Relaxed structures: C2/m Ni3Sn4(001) on P6/mmm NdGa2(10-12)

3 cells of Ni3Sn4(001) on 2 of NdGa2(10-12), with [130] along [1-210]; the film is strained by −0.9% and −1.3% in the plane and +1.2% along its normal. The learned potential PET-MAD placed the film on the substrate, for up to three pairs of terminations. DFT then relaxed up to 6 Å on each side of the interface, with the rest of the substrate held and the rest of the film rigid, and the same atoms of each slab alone.

The interface (28 Ga, 14 Nd, 27 Ni and 36 Sn atoms), relaxed in r2SCAN+rVV10:
105
Lattice="8.464 0 0 0 8.4945 0 0 0 40.32" pbc="T T F"
Ga 2.111 8.278 6.595
Ga 6.343 8.278 6.595
Ga 4.227 0.938 7.14
Ga 8.459 0.938 7.14
Nd 4.231 6.347 7.327
Nd 8.463 6.347 7.327
Ga 4.229 3.207 8.157
Ga 8.461 3.207 8.157
Ga 2.112 4.297 8.791
Ga 6.345 4.297 8.791
Nd 2.119 1.252 9.412
Nd 6.351 1.252 9.412
Ga 2.113 6.59 9.696
Ga 6.345 6.59 9.696
Ga 4.228 7.535 10.56
Ga 8.46 7.535 10.56
Nd 0.004 4.41 11.226
Nd 4.236 4.41 11.226
Ga 0 1.146 11.895
Ga 4.232 1.146 11.895
Ga 2.116 2.2 12.513
Ga 6.348 2.2 12.513
Nd 2.116 7.501 13.13
Nd 6.348 7.501 13.13
Ga 2.119 4.32 13.726
Ga 6.356 4.325 13.721
Ga 0.004 5.332 14.382
Ga 4.239 5.359 14.359
Nd 0.004 2.209 15.001
Nd 4.253 2.203 14.988
Ga 8.459 7.447 15.527
Ga 4.266 7.458 15.567
Ga 2.112 0.045 16.117
Ga 6.38 0.13 16.141
Nd 2.175 5.369 16.929
Nd 6.338 5.415 16.91
Ga 2.062 2.18 17.447
Ga 6.433 2.144 17.759
Ga 4.258 3.345 17.894
Ga 0.026 3.545 18.171
Nd 4.189 0.079 18.373
Nd 0.031 8.41 18.4
Ni 6.771 1.732 20.22
Ni 0.945 4.624 20.217
Sn 3.62 4.799 20.181
Sn 1.099 2.013 20.351
Sn 6.451 7.452 20.388
Ni 3.905 7.314 20.651
Sn 6.96 4.231 20.917
Sn 1.429 7.07 20.957
Sn 4.276 1.464 21.114
Ni 8.233 0.244 21.854
Ni 2.621 3.143 21.986
Ni 5.35 5.822 21.996
Sn 6.647 1.904 22.886
Sn 0.899 4.755 22.857
Sn 3.762 7.519 23.084
Sn 1.471 1.368 23.489
Sn 7.096 7.034 23.476
Sn 4.305 4.162 23.558
Ni 4.095 1.57 23.701
Ni 6.905 4.411 23.686
Ni 1.216 7.263 23.66
Ni 5.763 2.715 25.329
Ni 0.121 5.547 25.329
Ni 2.942 8.378 25.329
Sn 5.559 0.095 25.445
Sn 8.38 2.927 25.445
Sn 2.737 5.758 25.445
Sn 3.268 2.393 26.083
Sn 6.089 5.224 26.083
Sn 0.446 8.056 26.083
Ni 7.282 1.209 27.035
Ni 1.639 4.041 27.035
Ni 4.461 6.872 27.035
Sn 2.835 0.029 27.987
Sn 5.656 2.861 27.987
Sn 0.013 5.693 27.987
Sn 0.546 2.324 28.621
Sn 3.368 5.155 28.621
Sn 6.189 7.987 28.621
Ni 3.161 2.536 28.743
Ni 5.983 5.367 28.743
Ni 0.34 8.199 28.743
Ni 2.022 0.848 30.391
Ni 4.843 3.679 30.391
Ni 7.664 6.511 30.391
Sn 4.616 1.077 30.551
Sn 7.437 3.908 30.551
Sn 1.794 6.74 30.551
Sn 7.982 0.525 31.09
Sn 2.34 3.357 31.09
Sn 5.161 6.188 31.09
Ni 6.327 2.188 32.106
Ni 0.684 5.019 32.106
Ni 3.505 7.851 32.106
Sn 1.903 0.972 33.18
Sn 4.724 3.803 33.18
Sn 7.546 6.635 33.18
Ni 7.835 0.674 33.548
Ni 2.192 3.505 33.548
Ni 5.014 6.337 33.548
Sn 5.291 0.395 33.66
Sn 8.112 3.226 33.66
Sn 2.47 6.058 33.66

The strained slab of C2/m Ni3Sn4(001) alone (27 Ni and 36 Sn atoms), relaxed in r2SCAN+rVV10:
63
Lattice="8.464 0 0 0 8.4945 0 0 0 26.88" pbc="T T F"
Sn 0.9 2.001 6.822
Sn 3.721 4.833 6.822
Sn 6.543 7.664 6.822
Ni 6.822 1.717 6.933
Ni 1.179 4.548 6.933
Ni 4 7.38 6.933
Sn 4.298 1.414 7.327
Sn 7.119 4.246 7.327
Sn 1.476 7.077 7.327
Ni 8.322 0.215 8.377
Ni 2.679 3.046 8.376
Ni 5.5 5.878 8.377
Sn 6.665 1.881 9.386
Sn 1.022 4.713 9.386
Sn 3.843 7.544 9.386
Sn 1.553 1.343 9.921
Sn 4.374 4.175 9.921
Sn 7.196 7.006 9.921
Ni 4.148 1.572 10.078
Ni 6.969 4.404 10.078
Ni 1.327 7.235 10.078
Ni 5.838 2.704 11.736
Ni 0.195 5.536 11.736
Ni 3.017 8.367 11.736
Sn 5.633 0.084 11.852
Sn 8.454 2.916 11.852
Sn 2.812 5.747 11.852
Sn 3.342 2.382 12.491
Sn 6.163 5.213 12.491
Sn 0.521 8.045 12.491
Ni 7.357 1.199 13.442
Ni 1.714 4.03 13.442
Ni 4.535 6.862 13.442
Sn 2.909 0.019 14.394
Sn 5.731 2.85 14.394
Sn 0.088 5.682 14.394
Sn 0.621 2.313 15.028
Sn 3.442 5.144 15.028
Sn 6.264 7.976 15.028
Ni 3.236 2.525 15.15
Ni 6.057 5.356 15.15
Ni 0.415 8.188 15.15
Ni 2.096 0.837 16.798
Ni 4.917 3.668 16.798
Ni 7.739 6.5 16.798
Sn 4.69 1.066 16.958
Sn 7.512 3.898 16.958
Sn 1.869 6.729 16.958
Sn 8.057 0.515 17.497
Sn 2.414 3.346 17.497
Sn 5.236 6.178 17.497
Ni 6.401 2.177 18.513
Ni 0.759 5.009 18.513
Ni 3.58 7.84 18.513
Sn 1.977 0.961 19.587
Sn 4.799 3.792 19.587
Sn 7.62 6.624 19.587
Ni 7.91 0.663 19.956
Ni 2.267 3.494 19.956
Ni 5.088 6.326 19.956
Sn 5.365 0.384 20.067
Sn 8.187 3.216 20.067
Sn 2.544 6.047 20.067

The interface (28 Ga, 14 Nd, 27 Ni and 36 Sn atoms), relaxed in r2SCAN+rVV10:
105
Lattice="8.464 0 0 0 8.4945 0 0 0 40.32" pbc="T T F"
Nd 2.104 3.291 6.621
Nd 6.336 3.291 6.621
Ga 2.11 8.429 7.189
Ga 6.342 8.429 7.189
Ga 4.224 1.223 7.405
Ga 8.456 1.223 7.405
Nd 4.227 6.535 8.262
Nd 8.459 6.535 8.262
Ga 4.225 3.324 8.838
Ga 8.457 3.324 8.838
Ga 2.109 4.403 9.515
Ga 6.341 4.403 9.515
Nd 2.117 1.216 10.228
Nd 6.349 1.216 10.228
Ga 2.108 6.524 10.753
Ga 6.34 6.524 10.753
Ga 4.224 7.556 11.417
Ga 8.456 7.556 11.417
Nd 0 4.339 12.111
Nd 4.232 4.339 12.111
Ga 0 1.146 12.728
Ga 4.232 1.146 12.728
Ga 2.116 2.2 13.346
Ga 6.348 2.2 13.346
Nd 2.104 7.472 13.92
Nd 6.356 7.466 13.917
Ga 2.13 4.299 14.59
Ga 6.369 4.339 14.559
Ga 0.027 5.375 15.24
Ga 4.245 5.377 15.233
Nd 8.445 2.11 15.729
Nd 4.343 2.157 15.806
Ga 4.154 7.6 16.292
Ga 0.067 7.568 16.38
Ga 6.338 0.001 17.007
Ga 2.112 0 17.595
Nd 6.355 5.499 17.612
Ga 2.199 2.453 17.774
Nd 2.17 5.53 17.75
Ga 6.391 2.058 18.307
Ga 0.018 3.416 18.415
Ga 4.296 3.505 18.587
Sn 4.681 7.509 19.961
Ni 2.103 7.735 20.099
Ni 4.9 4.96 20.321
Sn 1.834 1.786 20.372
Ni 7.733 2.107 20.388
Sn 7.541 4.729 20.49
Sn 8.038 8.04 20.676
Sn 5.243 2.353 20.945
Sn 2.385 5.261 20.962
Ni 3.627 0.678 21.802
Ni 6.387 6.491 21.826
Ni 0.787 3.564 21.97
Sn 1.913 7.604 22.777
Sn 7.622 1.876 22.891
Sn 4.773 4.799 22.861
Sn 2.522 2.433 23.435
Sn 5.291 8.129 23.407
Sn 8.111 5.318 23.462
Ni 5.088 2.25 23.592
Ni 2.257 5.077 23.585
Ni 7.896 7.88 23.557
Ni 6.76 1.097 25.228
Ni 3.939 3.928 25.228
Ni 1.118 6.76 25.228
Sn 0.913 0.885 25.344
Sn 6.555 3.717 25.344
Sn 3.734 6.548 25.344
Sn 4.264 1.419 25.983
Sn 1.443 4.251 25.983
Sn 7.086 7.082 25.983
Ni 8.279 2.603 26.934
Ni 5.458 5.434 26.934
Ni 2.636 8.266 26.934
Sn 6.653 0.951 27.887
Sn 3.831 3.783 27.887
Sn 1.01 6.614 27.887
Sn 1.543 1.488 28.52
Sn 7.186 4.32 28.52
Sn 4.365 7.152 28.52
Ni 4.158 1.276 28.642
Ni 1.337 4.108 28.642
Ni 6.979 6.939 28.642
Ni 5.84 0.133 30.291
Ni 3.018 2.965 30.291
Ni 0.197 5.796 30.291
Sn 5.613 2.735 30.45
Sn 2.791 5.567 30.45
Sn 8.434 8.398 30.45
Sn 3.336 0.455 30.989
Sn 0.515 3.287 30.989
Sn 6.158 6.118 30.989
Ni 7.324 1.624 32.005
Ni 4.502 4.456 32.005
Ni 1.681 7.287 32.005
Sn 5.721 0.009 33.079
Sn 2.9 2.841 33.079
Sn 0.078 5.672 33.079
Ni 3.189 0.307 33.448
Ni 0.368 3.138 33.448
Ni 6.011 5.97 33.448
Sn 0.645 0.586 33.559
Sn 6.288 3.417 33.559
Sn 3.466 6.249 33.559
